Relaxed point defects in InN (P42/mnm)

Each is one defect in a periodic cell, named by the atoms that it adds and removes. Nearby atoms may have rearranged, and its site needn't be the most stable one. Unless it was free, the lattice is the bulk crystal's, which may come from another functional.

One N vacancy (In32N31, charge +3), loosely relaxed in r2SCAN+rVV10:
63
Lattice="6.0391 6.0391 -7.0898 6.0391 -6.0391 -7.0898 -6.0391 6.0391 -7.0898" pbc="T T T"
In 4.98 4.92 -17.753
N 4.93 7.098 -17.725
In 2.054 4.043 -16.235
In 10.139 1.866 -15.953
N 7.959 1.963 -15.954
N 1.921 7.991 -15.967
N 1.92 1.941 -15.943
In 4.128 1.856 -15.932
N 4.159 4.069 -15.949
In 4.122 7.922 -15.949
N 4.953 1.041 -14.181
In 1.061 1.101 -14.18
In 7.134 1.143 -14.181
N 10.968 1.056 -14.18
In 4.992 4.926 -14.181
N 4.94 7.096 -14.18
In 0.986 7.539 -14.18
N 1.921 1.941 -12.417
In 4.129 1.857 -12.43
In 10.139 1.866 -12.408
N 7.959 1.963 -12.408
N 4.161 4.069 -12.413
In 4.123 7.922 -12.412
N 1.922 7.991 -12.393
In 2.055 4.044 -12.128
In 4.933 -1.121 -10.658
N 7.119 -1.027 -10.674
In 7.104 1.161 -10.652
N 1.12 -1.056 -10.641
In 1.066 1.127 -10.615
N 4.929 1.058 -10.643
In -1.106 4.917 -10.616
In 4.98 4.919 -10.61
N 1.079 5.012 -10.599
N -1.11 7.096 -10.629
N 4.93 7.098 -10.636
In 1.066 7.199 -10.619
N 4.141 -1.969 -8.881
In 1.908 -1.908 -8.876
In 4.082 1.899 -8.904
N 1.915 1.967 -8.863
N -1.903 4.066 -8.859
N 4.131 4.071 -8.863
In -4.065 4.188 -8.871
In 1.95 4.153 -8.821
In 4.614 -1.056 -7.092
N 1.145 -1.05 -7.092
N 4.946 1.042 -7.091
In 1.078 1.147 -7.091
N -4.94 4.946 -7.091
In -1.073 4.893 -7.092
In 4.944 4.915 -7.091
N 1.105 5 -7.091
In 1.951 4.153 -5.361
N 4.14 -1.968 -5.302
In 1.907 -1.907 -5.306
In 4.083 1.898 -5.278
N 1.916 1.967 -5.319
N -1.902 4.066 -5.325
N 4.131 4.07 -5.319
In -4.064 4.187 -5.311
In 1.066 1.128 -3.566
N 1.119 -1.056 -3.542

One N vacancy (In32N31, charge +1), loosely relaxed in r2SCAN+rVV10:
63
Lattice="6.0391 6.0391 -7.0898 6.0391 -6.0391 -7.0898 -6.0391 6.0391 -7.0898" pbc="T T T"
In 4.926 4.928 -17.716
N 4.945 7.113 -17.724
In 10.159 1.886 -15.952
N 7.975 1.951 -15.952
N 1.936 7.975 -15.965
In 4.098 1.925 -15.948
N 1.906 1.96 -15.939
In 1.887 4.147 -15.864
N 4.075 4.124 -15.931
In 1.088 1.081 -14.18
N 4.944 1.091 -14.181
In 7.135 1.123 -14.18
N 10.979 1.06 -14.18
In 4.975 4.932 -14.182
In 1.08 7.298 -14.18
N 1.088 10.974 -14.181
In 1.889 4.148 -12.498
In 4.099 1.925 -12.415
In 10.158 1.887 -12.41
N 1.908 1.959 -12.423
N 7.974 1.953 -12.409
N 4.077 4.124 -12.433
N 1.937 7.974 -12.396
In 4.949 -1.111 -10.65
N 4.945 1.079 -10.652
In 7.134 1.116 -10.652
N 1.102 4.96 -10.683
N 1.086 -1.079 -10.622
N 7.14 -1.08 -10.591
In 1.09 1.121 -10.639
In -1.089 4.928 -10.623
In 4.926 4.928 -10.647
N -1.094 7.118 -10.619
N 4.945 7.113 -10.637
In 1.095 7.154 -10.619
N 4.146 -1.95 -8.862
In 1.935 -1.902 -8.86
In -1.905 1.908 -8.862
N 1.938 1.936 -8.866
In 4.118 1.897 -8.881
In -4.11 4.149 -8.875
N -1.925 4.094 -8.862
In 1.931 4.128 -8.884
N 4.12 4.082 -8.869
N 1.116 -1.069 -7.092
In 4.92 -1.127 -7.092
N 4.978 1.035 -7.09
N -1.083 1.081 -7.091
In 1.101 1.125 -7.09
In -1.096 4.936 -7.091
In 4.932 4.915 -7.092
N 1.103 4.96 -7.092
In 1.935 -1.901 -5.322
N 4.146 -1.949 -5.32
In -1.904 1.908 -5.32
N 1.939 1.937 -5.315
In 4.118 1.898 -5.301
In -4.111 4.148 -5.307
N -1.926 4.094 -5.32
In 1.931 4.128 -5.3
N 4.12 4.082 -5.314
N 1.086 -1.078 -3.56
In 1.09 1.121 -3.543

One In vacancy (In31N32, charge -3), loosely relaxed in r2SCAN+rVV10:
63
Lattice="6.0391 6.0391 -7.0898 6.0391 -6.0391 -7.0898 -6.0391 6.0391 -7.0898" pbc="T T T"
In 4.967 4.937 -17.717
In 10.158 1.899 -15.958
N 1.96 1.994 -15.96
N 7.936 2.023 -16.017
N 1.989 7.962 -16.017
In 4.078 1.891 -15.91
In 1.92 4.116 -15.914
N 4.148 4.123 -15.94
N 10.087 0.812 -14.181
N 5.097 1.123 -14.182
In 7.413 1.068 -14.18
In 4.97 4.939 -14.181
N 1.154 5.122 -14.18
In 1.051 7.424 -14.18
N 0.851 10.183 -14.18
In 4.079 1.888 -12.454
In 10.157 1.9 -12.403
N 1.959 1.989 -12.407
In 1.92 4.112 -12.448
N 4.148 4.121 -12.422
N 7.935 2.024 -12.344
N 1.988 7.964 -12.345
In 1.144 1.169 -10.708
In 4.95 -1.118 -10.635
N 7.128 -1.07 -10.631
N 1.123 -1.028 -10.638
N -1.054 1.095 -10.641
N 4.933 1.062 -10.642
In 7.114 1.114 -10.639
In -1.089 4.922 -10.636
In 4.967 4.936 -10.646
N 1.09 4.968 -10.641
N -1.104 7.102 -10.631
In 1.076 7.152 -10.633
In 1.941 -1.869 -8.867
In -1.902 1.91 -8.871
N 1.918 1.946 -8.86
In 4.103 1.915 -8.885
In -4.115 4.146 -8.868
In 1.944 4.134 -8.887
N 4.111 4.086 -8.903
N 4.146 -1.941 -8.839
N -1.917 4.115 -8.844
In 5.034 -1.079 -7.091
N 1.127 -1.036 -7.091
N -1.072 1.099 -7.091
In 1.108 1.145 -7.091
N 4.915 1.097 -7.091
N 1.114 4.929 -7.091
In -1.057 4.998 -7.091
In 4.96 4.956 -7.091
In 1.941 -1.868 -5.315
N 4.146 -1.94 -5.343
In -1.903 1.909 -5.311
N 1.917 1.945 -5.322
In 4.103 1.916 -5.297
In -4.115 4.147 -5.314
N -1.915 4.114 -5.337
In 1.941 4.133 -5.295
N 4.109 4.087 -5.278
N 1.123 -1.028 -3.543
N -1.056 1.094 -3.542
In 1.143 1.169 -3.475

One In vacancy (In31N32, charge -2, atomic moments summing to 0.7 μB), loosely relaxed in r2SCAN+rVV10:
63
Lattice="6.0391 6.0391 -7.0898 6.0391 -6.0391 -7.0898 -6.0391 6.0391 -7.0898" pbc="T T T"
In 4.959 4.932 -17.731
In 10.135 1.898 -15.959
N 2.012 2.037 -16.001
N 7.92 2.022 -16.016
N 1.993 7.945 -16.017
In 4.15 1.913 -15.907
N 4.15 4.128 -15.94
In 1.94 4.181 -15.909
N 10.088 0.809 -14.181
N 5.106 1.114 -14.181
In 7.424 1.055 -14.18
In 4.982 4.953 -14.181
N 1.14 5.131 -14.181
In 1.039 7.439 -14.181
N 0.847 10.174 -14.18
In 4.151 1.912 -12.457
In 1.939 4.181 -12.454
In 10.135 1.898 -12.403
N 2.011 2.036 -12.363
N 4.148 4.127 -12.422
N 7.919 2.024 -12.346
N 1.992 7.946 -12.346
In 1.119 1.143 -10.704
In 4.94 -1.125 -10.634
N 7.122 -1.08 -10.628
N 1.115 -1.036 -10.647
N -1.06 1.091 -10.649
N 4.928 1.059 -10.643
In 7.114 1.109 -10.638
In -1.099 4.914 -10.637
In 4.959 4.932 -10.631
N 1.083 4.958 -10.645
N -1.11 7.098 -10.629
In 1.076 7.147 -10.634
In 1.934 -1.869 -8.868
In -1.897 1.907 -8.871
N 1.916 1.942 -8.883
In 4.104 1.913 -8.884
In -4.117 4.124 -8.869
In 1.937 4.133 -8.886
N 4.1 4.079 -8.9
N 4.137 -1.943 -8.84
N -1.921 4.111 -8.845
In 5.015 -1.079 -7.091
N 1.129 -1.03 -7.091
N -1.061 1.103 -7.091
In 1.117 1.15 -7.091
N 4.906 1.096 -7.091
N 1.108 4.918 -7.091
In 4.953 4.946 -7.091
In -1.061 4.983 -7.091
In 1.935 -1.867 -5.314
N 4.138 -1.943 -5.341
In -1.897 1.907 -5.312
N 1.916 1.941 -5.299
In 4.105 1.913 -5.298
In -4.116 4.125 -5.313
N -1.919 4.11 -5.336
In 1.936 4.132 -5.296
N 4.099 4.08 -5.282
N 1.114 -1.035 -3.535
N -1.061 1.09 -3.533
In 1.119 1.144 -3.477

One interstitial N atom (In32N33, charge +1, atomic moments summing to 1.4 μB), loosely relaxed in r2SCAN+rVV10:
65
Lattice="6.0391 6.0391 -7.0898 6.0391 -6.0391 -7.0898 -6.0391 6.0391 -7.0898" pbc="T T T"
In 4.932 4.958 -17.775
N 4.894 7.123 -17.728
In 4.004 2.075 -16.221
N 1.869 2.003 -15.971
N 8.009 1.966 -16.002
In 1.853 4.208 -15.954
N 4.038 4.207 -16.002
In 4.037 7.874 -15.951
N 1.865 8.007 -15.964
N 5.201 1.596 -14.44
In 1.105 1.135 -14.179
In 7.372 1.091 -14.212
N 10.974 1.086 -14.188
In 4.932 4.865 -14.187
N 1.057 5.011 -14.181
N 7.114 4.958 -14.187
N 4.892 7.075 -14.176
In 1.042 7.194 -14.191
N 4.367 0.737 -13.919
N 1.771 2.03 -12.369
N 7.976 1.956 -12.404
N 4.065 4.101 -12.394
In 1.866 4.218 -12.41
In 4.043 7.857 -12.392
N 1.868 7.994 -12.415
In 3.902 1.968 -12.15
N 7.107 -1.04 -10.663
In 7.104 1.14 -10.653
N -1.122 7.098 -10.691
In 4.933 -1.129 -10.642
N 1.085 -1.049 -10.639
In 1.017 1.145 -10.592
N 4.916 1.06 -10.585
In -1.107 4.908 -10.621
In 4.947 4.911 -10.623
N 1.071 5 -10.612
N 4.927 7.083 -10.637
In 1.063 7.177 -10.635
In 4.153 -4.108 -8.885
In 1.929 -1.883 -8.873
N 4.116 -1.93 -8.861
N -1.925 4.035 -8.871
In 1.921 4.148 -8.873
N 4.102 4.086 -8.857
In -4.113 4.155 -8.859
In 4.071 1.9 -8.82
N 1.885 1.965 -8.84
In 4.917 -1.111 -7.083
In 1.038 1.108 -7.084
N 4.91 1.064 -7.093
In -1.053 4.63 -7.062
In 4.953 4.937 -7.103
N -4.937 4.99 -7.087
N 1.07 4.994 -7.092
In 4.072 1.901 -5.366
In 4.138 -4.101 -5.322
In 1.916 -1.891 -5.322
N 4.101 -1.926 -5.31
N 1.887 1.965 -5.33
N -1.934 3.998 -5.271
In -4.119 4.143 -5.315
In 1.923 4.149 -5.31
N 4.102 4.091 -5.344
In 1.057 1.125 -3.564
N 1.096 -1.066 -3.545

One interstitial N atom (In32N33, charge +3), loosely relaxed in r2SCAN+rVV10:
65
Lattice="6.0391 6.0391 -7.0898 6.0391 -6.0391 -7.0898 -6.0391 6.0391 -7.0898" pbc="T T T"
In 4.938 5.005 -17.77
N 7.089 4.952 -17.753
In 2.138 3.982 -16.31
N 8.002 1.876 -15.957
In 7.825 4.015 -16.037
N 2.022 1.896 -15.943
In 4.226 1.866 -15.932
N 4.219 4.095 -15.945
N 1.954 7.976 -15.929
N 0.599 4.613 -14.477
In 1.17 1.087 -14.156
N 5.025 1.058 -14.184
In 7.195 1.079 -14.173
In 5.008 4.974 -14.17
In 0.947 7.524 -14.173
N 1.088 10.975 -14.169
N 0.364 3.93 -13.599
N 2.072 1.846 -12.364
In 4.264 1.842 -12.414
N 7.99 1.893 -12.387
N 4.252 4.076 -12.39
N 1.951 7.968 -12.413
In 7.822 4.032 -12.313
In 2.195 3.93 -11.958
N 7.108 -1.078 -10.66
In -1.134 4.952 -10.66
In 4.914 -1.089 -10.605
N -1.065 1.141 -10.641
In 1.122 1.077 -10.599
N 5.01 1.086 -10.596
In 7.177 1.094 -10.603
N 1.066 4.955 -10.598
In 4.962 5.007 -10.568
N -1.041 7.127 -10.647
In 1.13 7.13 -10.647
N 3.994 -1.892 -8.89
N 1.958 1.959 -8.863
In 4.129 2 -8.913
N -1.909 4.107 -8.871
In -4.068 4.17 -8.854
In 4.155 -4.072 -8.835
In -1.884 1.928 -8.848
In 1.897 4.139 -8.79
N 4.08 4.162 -8.843
N 5.023 -4.896 -7.076
N 1.296 -1.041 -7.087
In 3.977 -0.811 -7.106
N -1.041 1.088 -7.081
N 4.892 1.122 -7.08
In 1.122 1.16 -7.081
In -1.104 4.92 -7.087
N 1.06 4.957 -7.075
In 4.936 4.998 -7.08
In 1.9 4.134 -5.359
In 4.142 -4.07 -5.327
N 3.994 -1.882 -5.3
In -1.885 1.93 -5.316
N 1.954 1.957 -5.296
N -1.915 4.11 -5.302
In -4.075 4.166 -5.304
N 4.08 4.155 -5.323
In 4.124 1.992 -5.249
N 1.073 -1.067 -3.495
N -1.064 1.14 -3.526
In 1.122 1.101 -3.547

One interstitial N atom (In32N33, charge -1), loosely relaxed in r2SCAN+rVV10:
65
Lattice="6.0391 6.0391 -7.0898 6.0391 -6.0391 -7.0898 -6.0391 6.0391 -7.0898" pbc="T T T"
In 4.96 4.93 -17.677
N 4.949 7.126 -17.663
In 4.237 1.88 -15.929
N 8.106 1.944 -15.927
N 4.087 4.055 -15.929
In 1.916 4.246 -15.93
N 1.907 8.147 -15.926
In 7.26 1.115 -14.163
In 4.958 4.928 -14.179
N 4.949 7.124 -14.19
In 1.085 7.289 -14.164
N 10.914 1.005 -14.095
In 1.048 1.077 -14.09
N 5.083 1.112 -14.13
N 1.15 5.109 -14.137
N 1.038 10.942 -14.087
In 4.13 1.91 -12.417
N 1.934 1.967 -12.382
N 7.996 1.981 -12.382
N 4.119 4.086 -12.429
In 1.946 4.165 -12.417
N 1.957 8.021 -12.383
In 4.125 7.952 -12.411
N 7.078 4.902 -10.679
N 4.874 7.042 -10.668
N 1.114 -1.06 -10.578
In 5.013 -1.077 -10.617
N 7.189 -0.928 -10.632
In 1.098 1.131 -10.603
N 4.936 1.113 -10.619
In 7.125 1.252 -10.599
In 4.917 4.877 -10.632
In -1.039 4.971 -10.62
N 1.149 4.963 -10.616
N -0.954 7.151 -10.636
In 1.223 7.154 -10.601
In 4.327 -4.101 -8.837
N 7.119 -3.742 -8.84
In 2 -1.919 -8.839
N 4.187 -1.908 -8.839
In 4.107 1.901 -8.838
In -1.959 1.974 -8.837
N 1.925 1.952 -8.839
In 1.944 4.134 -8.838
N 4.119 4.079 -8.839
N -1.881 4.162 -8.838
In -4.068 4.382 -8.837
N -3.764 7.134 -8.835
N 1.113 -1.06 -7.099
In 5.012 -1.078 -7.061
In 1.099 1.13 -7.073
N 4.936 1.112 -7.057
In -1.04 4.972 -7.057
N 1.148 4.962 -7.06
In 4.917 4.88 -7.046
In 4.125 -4.124 -5.262
In 1.952 -1.888 -5.325
N 4.157 -1.918 -5.295
In 4.13 1.91 -5.259
N 1.935 1.965 -5.295
N -1.881 4.118 -5.291
In -4.087 4.151 -5.261
In 1.947 4.162 -5.259
N 4.12 4.087 -5.247
In 1.048 1.077 -3.586

One interstitial N atom (In32N33, charge -3), relaxed in r2SCAN+rVV10:
65
Lattice="6.0391 6.0391 -7.0898 6.0391 -6.0391 -7.0898 -6.0391 6.0391 -7.0898" pbc="T T T"
In 4.931 4.925 -17.761
N 4.942 7.1 -17.688
N 8.085 1.96 -15.999
N 4.088 4.118 -15.995
N 1.954 7.958 -15.994
N 1.913 1.931 -15.929
In 4.119 1.929 -15.94
In 1.914 4.14 -15.921
In 4.128 7.936 -15.922
In 1.922 10.146 -15.941
In 7.287 1.149 -14.202
N 5.223 1.476 -14.226
In 4.967 4.764 -14.179
N 7.16 4.906 -14.179
N 1.122 5.098 -14.192
N 4.919 6.975 -14.193
In 1.077 7.308 -14.179
N 0.819 10.608 -14.228
In 1.228 0.891 -14.113
N 3.022 0 -13.312
In 3.912 1.78 -12.479
N 8.118 1.908 -12.392
N 1.566 2.191 -12.362
N 4.058 4.048 -12.397
In 1.882 4.259 -12.386
In 4.159 7.816 -12.388
N 1.983 8.029 -12.398
N 1.102 -1.102 -10.66
N 4.941 1.1 -10.657
In 7.15 1.113 -10.671
N 7.153 4.914 -10.665
N -1.112 7.162 -10.664
In 4.952 -1.106 -10.646
N 7.138 -1.062 -10.597
In 1.089 1.104 -10.645
In 4.948 4.84 -10.639
In -1.105 4.965 -10.61
N 1.065 5.066 -10.598
N 4.977 7.012 -10.598
In 1.092 7.238 -10.639
In 4.215 -4.123 -8.864
In 1.958 -1.91 -8.89
In 4.082 1.908 -8.888
In 1.826 4.122 -8.863
N 3.995 4.077 -8.909
N 4.155 -1.919 -8.832
N 1.885 1.918 -8.83
N -1.912 4.107 -8.84
N 5.009 -5.009 -7.103
In 4.992 -1.053 -7.082
In 1.048 1.052 -7.081
N 4.922 1.133 -7.087
In 4.792 4.889 -7.113
N 1.031 5.008 -7.103
In -1.226 5.146 -7.024
In -3.911 4.258 -5.393
In 4.286 -4.103 -5.321
In 1.977 -1.961 -5.327
N 4.163 -1.909 -5.323
N 1.879 1.908 -5.322
In 4.064 1.961 -5.326
N -1.563 3.845 -5.274
In 1.753 4.102 -5.32
N 3.961 4.131 -5.302
In 1.107 1.072 -3.519

One interstitial N atom (In32N33, charge +2, atomic moments summing to 0.7 μB), loosely relaxed in r2SCAN+rVV10:
65
Lattice="6.0391 6.0391 -7.0898 6.0391 -6.0391 -7.0898 -6.0391 6.0391 -7.0898" pbc="T T T"
In 4.978 4.942 -17.767
N 4.941 7.126 -17.713
In 2.157 3.992 -16.298
N 1.992 1.895 -15.963
N 4.248 4.028 -15.978
In 7.869 4.077 -15.96
N 1.914 8.027 -15.955
In 4.191 1.825 -15.93
N 7.962 1.916 -15.948
In 10.149 1.921 -15.927
In 4.108 7.946 -15.936
N 1.451 5.136 -14.413
N 4.98 1.035 -14.161
In 7.155 1.094 -14.169
In 1.09 1.153 -14.176
In 4.937 4.927 -14.176
N 4.934 7.101 -14.168
In 0.987 7.473 -14.172
N 0.634 4.328 -14.049
In 4.186 1.837 -12.401
N 1.982 1.87 -12.371
N 7.951 1.908 -12.389
In 10.138 1.919 -12.391
N 4.165 4.059 -12.383
In 7.838 4.071 -12.35
In 4.115 7.946 -12.397
N 1.923 8.014 -12.391
In 2.081 3.953 -12.028
N 7.11 -1.068 -10.657
N -1.077 7.097 -10.651
N 1.097 -1.077 -10.634
In 4.922 -1.115 -10.596
In 1.088 1.084 -10.589
N 4.957 1.061 -10.593
In 7.131 1.116 -10.609
In -1.136 4.927 -10.623
N 1.053 4.976 -10.585
In 4.941 4.955 -10.585
N 7.095 4.97 -10.6
N 4.936 7.136 -10.613
In 1.093 7.163 -10.638
In 4.094 1.938 -8.874
In -4.091 4.19 -8.852
N 4.042 -1.928 -8.848
N 1.919 1.948 -8.84
N -1.923 4.09 -8.844
In 1.902 4.131 -8.797
N 4.083 4.111 -8.84
N 4.952 -4.937 -7.069
N 1.103 -1.085 -7.071
In 1.078 1.107 -7.073
N 4.918 1.086 -7.07
In -1.098 4.895 -7.069
N -4.948 4.984 -7.075
N 1.068 4.966 -7.078
In 4.941 4.959 -7.079
In 4.423 -0.983 -7.032
In 1.903 4.132 -5.356
N 1.916 1.949 -5.308
In 4.09 1.942 -5.271
N -1.91 4.089 -5.287
N 4.088 4.111 -5.32
In -4.076 4.188 -5.305
N 3.98 -1.935 -5.242
In 1.084 1.099 -3.549

One interstitial N atom (In32N33, charge -2, atomic moments summing to 0.8 μB), loosely relaxed in r2SCAN+rVV10:
65
Lattice="6.0391 6.0391 -7.0898 6.0391 -6.0391 -7.0898 -6.0391 6.0391 -7.0898" pbc="T T T"
N 7.062 4.882 -17.725
In 4.876 4.972 -17.745
N 8.091 1.917 -15.99
In 4.166 1.967 -15.967
N 4.044 4.143 -15.981
In 7.953 4.089 -15.972
N 1.998 7.932 -15.981
In 1.876 10.109 -15.968
N 1.966 1.869 -15.92
In 1.865 4.077 -15.932
In 7.277 1.095 -14.205
N 5.175 1.366 -14.231
In 4.933 4.856 -14.196
N 7.127 4.891 -14.182
N 1.069 5.029 -14.207
N 4.972 7.047 -14.206
In 1.109 7.221 -14.195
N 0.865 10.712 -14.233
In 1.263 0.874 -14.113
N 3.021 -0.001 -12.935
In 4.025 1.868 -12.436
N 8.109 1.875 -12.406
N 1.683 2.136 -12.387
In 7.969 4.049 -12.422
N 4.056 4.107 -12.411
In 1.873 4.235 -12.411
In 4.168 7.842 -12.411
N 1.985 7.97 -12.411
In 4.892 -1.042 -10.672
In 1.15 1.04 -10.671
In 7.205 1.067 -10.656
N 7.116 4.896 -10.672
N -1.076 7.182 -10.672
N 7.093 -1.113 -10.612
N -1.051 1.113 -10.611
N 5.018 1.155 -10.633
In 4.921 4.895 -10.639
In -1.142 4.99 -10.619
N 1.036 5.004 -10.619
In 1.12 7.182 -10.638
In 4.231 -4.089 -8.87
N 4.108 -1.887 -8.864
N 1.933 1.886 -8.863
In 4.128 1.948 -8.881
In 1.811 4.088 -8.87
N 3.989 4.121 -8.901
In -1.862 1.961 -8.841
N -1.964 4.17 -8.831
N 5.042 -4.963 -7.108
In 4.931 -1.042 -7.095
In 1.11 1.04 -7.094
N 4.954 1.147 -7.091
In 4.802 4.942 -7.116
N 0.999 4.961 -7.109
In -1.261 5.163 -7.024
In 4.272 -4.088 -5.332
N 4.117 -1.895 -5.324
N 1.924 1.894 -5.323
In 4.111 1.989 -5.332
N -1.68 3.902 -5.298
In 1.769 4.087 -5.332
In -4.023 4.17 -5.348
N 3.971 4.163 -5.315
N -1.035 1.034 -3.528
In 1.144 1.049 -3.528

One interstitial In atom (In33N32, charge +3), loosely relaxed in r2SCAN+rVV10:
65
Lattice="6.0391 6.0391 -7.0898 6.0391 -6.0391 -7.0898 -6.0391 6.0391 -7.0898" pbc="T T T"
N 4.936 7.121 -17.76
In 4.943 4.94 -17.686
In 10.038 1.93 -16
N 1.934 1.956 -15.953
In 1.948 4.141 -15.991
In 4.093 7.936 -15.99
In 4.126 1.894 -15.943
N 7.857 1.961 -15.947
N 4.129 4.09 -15.92
N 1.913 7.987 -15.919
In 0.79 1.472 -14.273
In 7.118 1.076 -14.173
N 10.809 1.089 -14.192
N 1.054 4.829 -14.19
In 4.957 5.051 -14.216
In 1.084 7.026 -14.215
N 4.829 0.951 -14.101
In 3.019 -0.002 -13.26
N 2.053 1.831 -12.486
In 10.02 1.903 -12.381
N 7.819 1.991 -12.4
In 1.968 4.121 -12.42
N 4.137 4.282 -12.397
N 1.904 7.793 -12.396
In 4.073 7.957 -12.419
In 4.496 2.228 -12.314
In 1.544 9.846 -12.314
N 7.145 -1.083 -10.672
In -1.122 4.872 -10.658
N 1.094 -1.058 -10.644
In 4.951 -1.143 -10.649
In 1.091 1.142 -10.648
N 4.949 1.056 -10.642
In 7.138 1.098 -10.594
N 1.083 4.856 -10.644
In 4.983 5.04 -10.585
In 1.058 7.035 -10.585
N -1.112 7.058 -10.606
In 1.89 -1.871 -8.85
N 4.074 -1.939 -8.897
N 1.968 1.937 -8.896
In -4.123 4.145 -8.853
N -1.931 4.083 -8.863
In 2.042 4.107 -8.91
N 4.223 4.076 -8.858
In 4.151 1.869 -8.85
In -0.789 4.567 -7.183
In 4.891 -1.161 -7.101
N 1.086 -1.021 -7.09
N 4.955 1.019 -7.089
N -1.052 1.21 -7.099
In 1.15 1.159 -7.1
N 1.271 4.949 -7.103
In 4.963 4.962 -7.084
N -4.828 5.086 -7.012
N -2.051 4.207 -5.396
N 4.065 -1.969 -5.328
In 1.889 -1.846 -5.312
In 4.152 1.844 -5.311
N 1.976 1.968 -5.327
N 4.262 4.047 -5.311
In 2.061 4.135 -5.292
N -1.082 1.181 -3.554
In 1.123 1.167 -3.568
N 1.115 -1.02 -3.516

N in place of one In atom (In31N33, charge +2), loosely relaxed in r2SCAN+rVV10:
64
Lattice="6.0391 6.0391 -7.0898 6.0391 -6.0391 -7.0898 -6.0391 6.0391 -7.0898" pbc="T T T"
In 4.891 4.903 -17.735
N 7.082 4.972 -17.745
N 4.913 7.107 -17.734
In 10.095 1.912 -15.976
N 7.892 1.965 -16.017
N 4.064 4.012 -15.959
In 7.926 4.15 -15.964
In 4.09 7.968 -15.957
In 4.251 1.863 -15.919
In 1.909 4.093 -15.861
N 1.884 8.126 -15.919
N 1.923 1.634 -15.389
N 1.756 0.958 -14.194
N 5.06 1.034 -14.192
In 7.25 1.095 -14.191
N 10.728 1.095 -14.193
In 4.916 4.915 -14.19
N 1.045 5.009 -14.192
N 4.915 7.102 -14.193
In 1.039 7.209 -14.191
N 1.926 1.63 -12.998
In 4.251 1.862 -12.466
In 1.908 4.091 -12.522
N 1.885 8.125 -12.464
In 10.097 1.912 -12.408
N 7.893 1.964 -12.364
N 4.062 4.011 -12.423
In 7.925 4.149 -12.418
In 4.09 7.97 -12.429
In 1.043 1.077 -10.733
In -1.083 4.903 -10.676
N 1.112 4.924 -10.727
N -1.123 7.087 -10.651
N 4.911 7.108 -10.651
In 1.077 7.181 -10.712
In 4.956 -1.137 -10.621
N 7.151 -1.114 -10.567
N 4.916 1.047 -10.644
In 7.115 1.142 -10.579
In 4.89 4.903 -10.647
N 7.081 4.973 -10.639
N 1.894 1.943 -8.964
N 4.066 -1.939 -8.882
In 4.092 1.886 -8.872
N -1.894 4.114 -8.871
In 1.931 4.135 -8.915
In -4.047 4.287 -8.897
N 4.14 4.073 -8.849
N 1.053 -1.051 -7.101
In 4.889 -1.132 -7.101
In 1.071 1.144 -7.102
N 4.899 1.051 -7.102
In -1.015 4.902 -7.105
N 1.16 4.937 -7.102
In 4.769 5.107 -7.102
N -4.523 5.657 -7.104
N 4.14 4.074 -5.354
N 4.064 -1.939 -5.323
In 4.091 1.888 -5.334
N -1.893 4.115 -5.338
In 1.931 4.137 -5.289
In -4.046 4.288 -5.31
N 1.893 1.944 -5.239
In 1.042 1.079 -3.467

N in place of one In atom (In31N33, charge -2), loosely relaxed in r2SCAN+rVV10:
64
Lattice="6.0391 6.0391 -7.0898 6.0391 -6.0391 -7.0898 -6.0391 6.0391 -7.0898" pbc="T T T"
In 4.96 4.898 -17.759
In 3.938 1.806 -16.082
N 7.977 2.011 -16.063
N 2.007 7.906 -16.065
N 4.09 4.039 -15.979
In 1.947 10.115 -16.001
In 1.928 4.246 -15.817
N 1.093 2.16 -14.776
In 7.445 1.032 -14.25
N 5.011 1.118 -14.341
N 10.007 0.757 -14.219
In 4.996 4.909 -14.24
In 1.041 7.511 -14.194
N 0.851 10.091 -14.212
N 1.14 5.252 -14.137
N 1.135 1.56 -13.714
In 4.2 1.948 -12.566
N 1.901 2.085 -12.566
In 10.108 1.858 -12.451
In 2.01 4.316 -12.457
N 7.876 1.997 -12.398
N 4.191 4.136 -12.425
N 2.072 7.923 -12.357
In 1.119 1.138 -10.754
In 4.939 -1.143 -10.665
N 1.128 -1.04 -10.687
N 4.898 1.05 -10.749
N -1.054 1.066 -10.701
In 7.106 1.077 -10.674
In -1.073 4.894 -10.691
N -1.066 7.081 -10.737
In 1.092 7.155 -10.664
N 7.124 -1.141 -10.589
N 1.113 4.951 -10.643
In 5.039 4.992 -10.648
N 1.926 1.935 -8.953
In 4.12 1.929 -8.967
N 4.13 4.097 -8.952
In 4.172 -4.148 -8.872
In 1.969 -1.888 -8.91
N 4.168 -1.942 -8.855
In -1.879 1.879 -8.906
N -1.893 4.076 -8.899
In 1.964 4.135 -8.882
N 4.905 1.118 -7.175
N 1.136 -1.06 -7.143
In 5.021 -1.048 -7.109
N -1.047 1.063 -7.128
In 1.137 1.128 -7.135
N 1.094 4.909 -7.093
In 4.971 4.944 -7.116
In -1.067 4.981 -7.148
N 4.151 -1.981 -5.389
In 1.946 -1.887 -5.357
In 4.098 1.908 -5.376
N -1.892 4.106 -5.381
In -1.806 1.901 -5.315
N 1.914 1.907 -5.331
In -4.088 4.088 -5.34
In 1.926 4.094 -5.298
N 4.099 4.075 -5.317
N 1.172 -1.047 -3.568
N -0.884 1.155 -3.523
In 1.351 1.145 -3.344
